Relaxed surfaces of KPd2AsZr2Ir3Al2Sb (P3m1)

Miller indices refer to the conventional cell with roughly a = 4.4 Å, c = 13.8 Å. A slab's termination, or an adsorbate's site, needn't be the most stable one. Unless it was free, the lattice is the bulk crystal's, which may come from another functional.

A (0001) slab (4 Al, 2 As, 6 Ir, 2 K, 4 Pd, 2 Sb and 4 Zr atoms), relaxed in r2SCAN with the first 12 atoms held:
24
Lattice="4.3695 0 0 0 7.5682 0 0 0 29.511" pbc="T T F"
Ir 0 2.523 12.972
Ir 2.185 6.307 12.972
Al 2.185 1.261 13.648
Al 0 5.045 13.648
Ir 0 0 14.579
Ir 2.185 3.784 14.579
Al 0 2.523 15.523
Al 2.185 6.307 15.523
Ir 2.185 1.261 16.211
Ir 0 5.045 16.211
Zr 0 0 17.379
Zr 2.185 3.784 17.379
K 0 0.022 8.068
Pd 0 5.056 10.135
Pd 2.185 1.248 10.16
As 0 2.536 10.372
As 2.185 6.292 10.37
Zr 2.185 3.784 11.718
Zr 0 7.563 11.752
Sb 2.185 1.245 19.019
Sb 0 5.062 19.005
Pd 0 2.532 19.205
Pd 2.185 6.297 19.222
K 2.185 3.773 21.414

A (0001) slab (2 Al, 1 As, 3 Ir, 1 K, 2 Pd, 1 Sb and 2 Zr atoms), relaxed in r2SCAN with the first 5 atoms held:
12
Lattice="4.3695 0 0 -2.1847 3.7841 0 0 0 26.9659" pbc="T T F"
Zr 0 0 11.742
Ir 0 2.523 12.972
Al 2.185 1.261 13.648
Ir 0 0 14.579
Al 0 2.523 15.523
K 0 0 7.948
Pd 2.185 1.261 10.128
As 0 2.523 10.365
Ir 2.185 1.261 16.2
Zr 0 0 17.403
Sb 2.185 1.261 19.026
Pd 0 2.523 19.224
